Relaxed surfaces of CuLiO2 (C2/m)

Miller indices refer to the conventional cell with roughly a = 5.7 Å, b = 2.7 Å, c = 5.6 Å, beta = 120.7°. A slab's termination, or an adsorbate's site, needn't be the most stable one. Unless it was free, the lattice is the bulk crystal's, which may come from another functional.

A (011) slab (9 Cu, 9 Li and 18 O atoms), relaxed in r2SCAN:
36
Lattice="5.7232 0 0 2.6922 5.5265 0 0 0 24.7261" pbc="T T F"
O 4.17 4.84 7.343
Li 3.728 2.829 7.845
Cu 8.243 5.434 7.808
O 3.894 0.712 8.022
O 2.072 3.631 8.403
Cu 5.41 4.951 8.717
Li 6.692 2.265 9.149
O 4.967 3.25 9.418
O 0.349 0.436 9.562
Li 4.225 1.371 10.006
Cu 2.609 4.22 10.05
O 5.943 5.223 10.505
O 2.318 2.504 10.622
Li 1.403 0.755 11.216
Cu 5.484 3.578 11.168
O 5.187 1.882 11.81
O 3.007 4.615 11.799
Li 4.208 0.139 12.363
Cu 2.692 2.902 12.363
O 2.378 1.19 12.927
O 5.921 3.923 12.916
Li 3.981 5.05 13.51
Cu 5.623 2.226 13.558
O 3.066 3.3 14.104
O 5.164 0.581 14.221
Cu 2.775 1.584 14.676
Li 6.882 4.433 14.72
O 5.036 5.368 15.164
O 6.14 2.554 15.309
Li 4.415 3.54 15.577
Cu 5.697 0.854 16.009
O 3.312 2.174 16.323
O 7.214 5.093 16.704
Cu 2.864 0.37 16.918
Li 1.657 2.975 16.881
O 1.215 0.964 17.383
